Relaxed structures from a DFT study of atomic Ir adsorbed on Ir(111) precovered with 7.8 CO per nm²

They can include metastable forms and reference structures, such as a clean host or a free molecule. Learned potentials proposed many of the starting structures, and made any amorphous part.

A slab (C8Ir97O8), relaxed in rev-vdW-DF2 with the first 64 atoms held:
113
Lattice="10.9144 0 0 -5.4572 9.4522 0 0 0 27.5" pbc="T T F"
Ir 1.364 0.788 6
Ir 4.093 0.788 6
Ir 6.822 0.788 6
Ir 9.55 0.788 6
Ir 0 3.151 6
Ir 2.729 3.151 6
Ir 5.457 3.151 6
Ir 8.186 3.151 6
Ir -1.364 5.514 6
Ir 1.364 5.514 6
Ir 4.093 5.514 6
Ir 6.822 5.514 6
Ir -2.729 7.877 6
Ir 0 7.877 6
Ir 2.729 7.877 6
Ir 5.457 7.877 6
Ir 0 0 8.228
Ir 2.729 0 8.228
Ir 5.457 0 8.228
Ir 8.186 0 8.228
Ir -1.364 2.363 8.228
Ir 1.364 2.363 8.228
Ir 4.093 2.363 8.228
Ir 6.822 2.363 8.228
Ir -2.729 4.726 8.228
Ir 0 4.726 8.228
Ir 2.729 4.726 8.228
Ir 5.457 4.726 8.228
Ir -4.093 7.089 8.228
Ir -1.364 7.089 8.228
Ir 1.364 7.089 8.228
Ir 4.093 7.089 8.228
Ir 0 1.575 10.456
Ir 2.729 1.575 10.456
Ir 5.457 1.575 10.456
Ir 8.186 1.575 10.456
Ir -1.364 3.938 10.456
Ir 1.364 3.938 10.456
Ir 4.093 3.938 10.456
Ir 6.822 3.938 10.456
Ir -2.729 6.301 10.456
Ir 0 6.301 10.456
Ir 2.729 6.301 10.456
Ir 5.457 6.301 10.456
Ir -4.093 8.665 10.456
Ir -1.364 8.665 10.456
Ir 1.364 8.665 10.456
Ir 4.093 8.665 10.456
Ir 1.364 0.788 12.684
Ir 4.093 0.788 12.684
Ir 6.822 0.788 12.684
Ir 9.55 0.788 12.684
Ir 0 3.151 12.684
Ir 2.729 3.151 12.684
Ir 5.457 3.151 12.684
Ir 8.186 3.151 12.684
Ir -1.364 5.514 12.684
Ir 1.364 5.514 12.684
Ir 4.093 5.514 12.684
Ir 6.822 5.514 12.684
Ir -2.729 7.877 12.684
Ir 0 7.877 12.684
Ir 2.729 7.877 12.684
Ir 5.457 7.877 12.684
Ir 0.007 0.002 14.89
Ir 8.184 0.002 14.883
Ir 1.372 2.352 14.894
Ir 4.095 2.352 14.887
Ir 6.84 2.37 14.905
Ir 9.543 2.366 14.916
Ir -0.01 4.726 14.898
Ir 2.736 4.742 14.895
Ir 5.48 4.724 14.89
Ir -4.07 7.083 14.914
Ir -1.371 7.094 14.919
Ir 1.372 7.079 14.9
Ir 4.102 7.081 14.852
Ir -0.006 9.448 14.889
Ir -2.716 4.709 14.959
Ir -2.739 9.433 15
Ir 0.033 1.567 17.048
Ir 5.464 1.569 17.032
Ir 4.096 3.947 17.028
Ir 1.404 3.971 17.041
Ir 5.475 6.266 17.026
Ir 1.379 8.654 17.032
Ir 4.08 8.691 17.006
Ir 0.063 6.293 17.058
Ir -2.696 6.298 17.244
Ir 8.189 1.534 17.276
Ir 2.736 1.616 17.308
Ir -1.283 3.918 17.287
Ir 6.783 3.914 17.29
Ir -4.141 8.674 17.316
Ir -1.307 8.675 17.317
Ir 2.755 6.305 17.363
C 8.182 1.239 19.1
C 2.796 1.978 19.125
C -0.969 3.809 19.109
C 6.487 3.832 19.112
C -2.67 6.285 19.094
Ir 4.729 7.472 19.085
C -0.972 8.756 19.135
C 2.946 6.466 19.373
C -4.543 8.633 19.366
O 8.187 1.019 20.236
O 2.859 2.238 20.247
O -0.767 3.72 20.244
O 6.284 3.781 20.249
O -2.65 6.257 20.249
O -0.748 8.834 20.265
O -4.058 9.107 20.336
O 2.351 6.174 20.352

A slab (C8Ir97O8), relaxed in rev-vdW-DF2 with the first 64 atoms held:
113
Lattice="10.9144 0 0 -5.4572 9.4522 0 0 0 27.5" pbc="T T F"
Ir 1.364 0.788 6
Ir 4.093 0.788 6
Ir 6.822 0.788 6
Ir 9.55 0.788 6
Ir 0 3.151 6
Ir 2.729 3.151 6
Ir 5.457 3.151 6
Ir 8.186 3.151 6
Ir -1.364 5.514 6
Ir 1.364 5.514 6
Ir 4.093 5.514 6
Ir 6.822 5.514 6
Ir -2.729 7.877 6
Ir 0 7.877 6
Ir 2.729 7.877 6
Ir 5.457 7.877 6
Ir 0 0 8.228
Ir 2.729 0 8.228
Ir 5.457 0 8.228
Ir 8.186 0 8.228
Ir -1.364 2.363 8.228
Ir 1.364 2.363 8.228
Ir 4.093 2.363 8.228
Ir 6.822 2.363 8.228
Ir -2.729 4.726 8.228
Ir 0 4.726 8.228
Ir 2.729 4.726 8.228
Ir 5.457 4.726 8.228
Ir -4.093 7.089 8.228
Ir -1.364 7.089 8.228
Ir 1.364 7.089 8.228
Ir 4.093 7.089 8.228
Ir 0 1.575 10.456
Ir 2.729 1.575 10.456
Ir 5.457 1.575 10.456
Ir 8.186 1.575 10.456
Ir -1.364 3.938 10.456
Ir 1.364 3.938 10.456
Ir 4.093 3.938 10.456
Ir 6.822 3.938 10.456
Ir -2.729 6.301 10.456
Ir 0 6.301 10.456
Ir 2.729 6.301 10.456
Ir 5.457 6.301 10.456
Ir -4.093 8.665 10.456
Ir -1.364 8.665 10.456
Ir 1.364 8.665 10.456
Ir 4.093 8.665 10.456
Ir 1.364 0.788 12.684
Ir 4.093 0.788 12.684
Ir 6.822 0.788 12.684
Ir 9.55 0.788 12.684
Ir 0 3.151 12.684
Ir 2.729 3.151 12.684
Ir 5.457 3.151 12.684
Ir 8.186 3.151 12.684
Ir -1.364 5.514 12.684
Ir 1.364 5.514 12.684
Ir 4.093 5.514 12.684
Ir 6.822 5.514 12.684
Ir -2.729 7.877 12.684
Ir 0 7.877 12.684
Ir 2.729 7.877 12.684
Ir 5.457 7.877 12.684
Ir 0.006 0.001 14.888
Ir 8.193 0.001 14.888
Ir 1.373 2.353 14.89
Ir 4.1 2.355 14.883
Ir 6.842 2.372 14.901
Ir 9.543 2.366 14.917
Ir -0.01 4.726 14.894
Ir 2.737 4.743 14.892
Ir 5.483 4.734 14.897
Ir -4.073 7.087 14.912
Ir -1.371 7.095 14.913
Ir 1.371 7.08 14.896
Ir 4.091 7.076 14.875
Ir -0.002 9.449 14.887
Ir -2.717 4.712 14.959
Ir -2.736 9.437 15.009
Ir 0.039 1.571 17.047
Ir 5.475 1.573 17.03
Ir 1.398 3.959 17.029
Ir 4.111 3.954 17.025
Ir 0.051 6.295 17.045
Ir 1.392 8.658 17.031
Ir 4.084 8.675 17.029
Ir 5.47 6.274 17.055
Ir -2.69 6.299 17.241
Ir 8.2 1.531 17.278
Ir 2.75 1.626 17.303
Ir -1.282 3.918 17.288
Ir 6.79 3.92 17.294
Ir -4.1 8.692 17.289
Ir -1.293 8.679 17.317
Ir 2.747 6.299 17.413
C 8.184 1.236 19.102
C 2.865 2.064 19.103
C -0.96 3.805 19.107
C 6.499 3.838 19.116
C -2.646 6.286 19.09
Ir 5.029 7.661 19.113
C -0.908 8.753 19.125
C 2.582 6.205 19.25
C -4.307 8.75 19.362
O 8.187 1.019 20.238
O 2.974 2.39 20.205
O -0.748 3.715 20.24
O -2.605 6.257 20.245
O -0.638 8.824 20.247
O 6.299 3.789 20.255
O -3.752 9.228 20.296
O 2.346 6.068 20.381

A slab (C8Ir97O8), relaxed in rev-vdW-DF2 with the first 64 atoms held:
113
Lattice="10.9144 0 0 -5.4572 9.4522 0 0 0 27.5" pbc="T T F"
Ir 1.364 0.788 6
Ir 4.093 0.788 6
Ir 6.822 0.788 6
Ir 9.55 0.788 6
Ir 0 3.151 6
Ir 2.729 3.151 6
Ir 5.457 3.151 6
Ir 8.186 3.151 6
Ir -1.364 5.514 6
Ir 1.364 5.514 6
Ir 4.093 5.514 6
Ir 6.822 5.514 6
Ir -2.729 7.877 6
Ir 0 7.877 6
Ir 2.729 7.877 6
Ir 5.457 7.877 6
Ir 0 0 8.228
Ir 2.729 0 8.228
Ir 5.457 0 8.228
Ir 8.186 0 8.228
Ir -1.364 2.363 8.228
Ir 1.364 2.363 8.228
Ir 4.093 2.363 8.228
Ir 6.822 2.363 8.228
Ir -2.729 4.726 8.228
Ir 0 4.726 8.228
Ir 2.729 4.726 8.228
Ir 5.457 4.726 8.228
Ir -4.093 7.089 8.228
Ir -1.364 7.089 8.228
Ir 1.364 7.089 8.228
Ir 4.093 7.089 8.228
Ir 0 1.575 10.456
Ir 2.729 1.575 10.456
Ir 5.457 1.575 10.456
Ir 8.186 1.575 10.456
Ir -1.364 3.938 10.456
Ir 1.364 3.938 10.456
Ir 4.093 3.938 10.456
Ir 6.822 3.938 10.456
Ir -2.729 6.301 10.456
Ir 0 6.301 10.456
Ir 2.729 6.301 10.456
Ir 5.457 6.301 10.456
Ir -4.093 8.665 10.456
Ir -1.364 8.665 10.456
Ir 1.364 8.665 10.456
Ir 4.093 8.665 10.456
Ir 1.364 0.788 12.684
Ir 4.093 0.788 12.684
Ir 6.822 0.788 12.684
Ir 9.55 0.788 12.684
Ir 0 3.151 12.684
Ir 2.729 3.151 12.684
Ir 5.457 3.151 12.684
Ir 8.186 3.151 12.684
Ir -1.364 5.514 12.684
Ir 1.364 5.514 12.684
Ir 4.093 5.514 12.684
Ir 6.822 5.514 12.684
Ir -2.729 7.877 12.684
Ir 0 7.877 12.684
Ir 2.729 7.877 12.684
Ir 5.457 7.877 12.684
Ir 5.461 0.001 14.889
Ir 8.196 0.002 14.889
Ir 1.374 2.364 14.873
Ir 4.111 2.372 14.882
Ir 6.84 2.379 14.907
Ir 9.534 2.372 14.914
Ir -2.718 4.718 14.948
Ir -0.007 4.731 14.893
Ir 2.743 4.743 14.904
Ir 5.461 4.727 14.943
Ir -4.084 7.074 14.908
Ir -1.371 7.092 14.914
Ir 1.369 7.079 14.893
Ir 4.091 7.064 14.892
Ir 5.455 9.448 14.883
Ir -2.737 9.414 14.951
Ir 0.051 1.58 17.039
Ir 2.727 1.591 17.041
Ir 5.467 1.568 17.032
Ir 1.387 3.929 17.031
Ir 0.039 6.301 17.045
Ir 1.389 8.662 17.026
Ir 4.094 8.673 17.036
Ir 5.473 6.305 17.081
Ir -2.687 6.311 17.246
Ir 8.204 1.531 17.28
Ir -1.279 3.921 17.286
Ir 4.078 3.912 17.296
Ir 6.817 3.924 17.269
Ir -4.079 8.711 17.263
Ir -1.306 8.7 17.304
Ir 2.721 6.335 17.395
C 8.223 1.206 19.098
C 3.823 3.707 19.116
C -0.95 3.848 19.105
C 6.773 3.86 19.112
C -2.63 6.394 19.092
Ir 5.122 7.766 19.14
C -0.962 8.9 19.112
C 2.417 6.445 19.212
C -4.29 8.98 19.299
O 1.661 0.179 20.16
O 8.254 0.964 20.23
O -0.735 3.791 20.24
O -2.575 6.441 20.247
O -0.708 9.042 20.23
O 3.646 3.583 20.251
O 6.743 3.818 20.268
O 2.121 6.49 20.334

A slab (C8Ir97O8), relaxed in rev-vdW-DF2 with the first 64 atoms held:
113
Lattice="10.9144 0 0 -5.4572 9.4522 0 0 0 27.5" pbc="T T F"
Ir 1.364 0.788 6
Ir 4.093 0.788 6
Ir 6.822 0.788 6
Ir 9.55 0.788 6
Ir 0 3.151 6
Ir 2.729 3.151 6
Ir 5.457 3.151 6
Ir 8.186 3.151 6
Ir -1.364 5.514 6
Ir 1.364 5.514 6
Ir 4.093 5.514 6
Ir 6.822 5.514 6
Ir -2.729 7.877 6
Ir 0 7.877 6
Ir 2.729 7.877 6
Ir 5.457 7.877 6
Ir 0 0 8.228
Ir 2.729 0 8.228
Ir 5.457 0 8.228
Ir 8.186 0 8.228
Ir -1.364 2.363 8.228
Ir 1.364 2.363 8.228
Ir 4.093 2.363 8.228
Ir 6.822 2.363 8.228
Ir -2.729 4.726 8.228
Ir 0 4.726 8.228
Ir 2.729 4.726 8.228
Ir 5.457 4.726 8.228
Ir -4.093 7.089 8.228
Ir -1.364 7.089 8.228
Ir 1.364 7.089 8.228
Ir 4.093 7.089 8.228
Ir 0 1.575 10.456
Ir 2.729 1.575 10.456
Ir 5.457 1.575 10.456
Ir 8.186 1.575 10.456
Ir -1.364 3.938 10.456
Ir 1.364 3.938 10.456
Ir 4.093 3.938 10.456
Ir 6.822 3.938 10.456
Ir -2.729 6.301 10.456
Ir 0 6.301 10.456
Ir 2.729 6.301 10.456
Ir 5.457 6.301 10.456
Ir -4.093 8.665 10.456
Ir -1.364 8.665 10.456
Ir 1.364 8.665 10.456
Ir 4.093 8.665 10.456
Ir 1.364 0.788 12.684
Ir 4.093 0.788 12.684
Ir 6.822 0.788 12.684
Ir 9.55 0.788 12.684
Ir 0 3.151 12.684
Ir 2.729 3.151 12.684
Ir 5.457 3.151 12.684
Ir 8.186 3.151 12.684
Ir -1.364 5.514 12.684
Ir 1.364 5.514 12.684
Ir 4.093 5.514 12.684
Ir 6.822 5.514 12.684
Ir -2.729 7.877 12.684
Ir 0 7.877 12.684
Ir 2.729 7.877 12.684
Ir 5.457 7.877 12.684
Ir 0.017 0.004 14.887
Ir 8.199 0.005 14.881
Ir 1.384 2.347 14.901
Ir 4.101 2.352 14.868
Ir 6.843 2.359 14.914
Ir 9.547 2.367 14.914
Ir -0.014 4.724 14.894
Ir 2.727 4.731 14.882
Ir 5.473 4.724 14.892
Ir -4.068 7.092 14.917
Ir -1.373 7.089 14.911
Ir 1.366 7.08 14.886
Ir 4.099 7.079 14.895
Ir -0.008 9.448 14.889
Ir 8.177 4.696 14.98
Ir -2.723 9.443 14.976
Ir 5.52 1.521 17.034
Ir 0.037 1.575 17.049
Ir 1.383 3.954 17.026
Ir 4.077 4.018 17.017
Ir 0.034 6.294 17.044
Ir 5.466 6.299 17.047
Ir 4.106 8.647 17.028
Ir 1.393 8.657 17.024
Ir -2.72 6.289 17.242
Ir 8.229 1.521 17.292
Ir 2.746 1.643 17.316
Ir -1.303 3.922 17.301
Ir 2.732 6.32 17.304
Ir -4.12 8.692 17.303
Ir -1.305 8.666 17.294
Ir 6.771 3.922 17.353
C 8.259 1.208 19.114
Ir 4.725 2.768 19.056
C -0.959 3.844 19.12
C -2.653 6.35 19.093
C 2.727 6.331 19.148
C -4.483 8.705 19.119
C -0.964 8.759 19.106
C 2.861 1.98 19.335
C 6.484 3.736 19.38
O 8.274 0.985 20.248
O -0.724 3.787 20.249
O -2.582 6.421 20.242
O -4.733 8.706 20.246
O -0.727 8.862 20.235
O 2.18 1.883 20.297
O 2.732 6.324 20.303
O 7.035 3.983 20.399
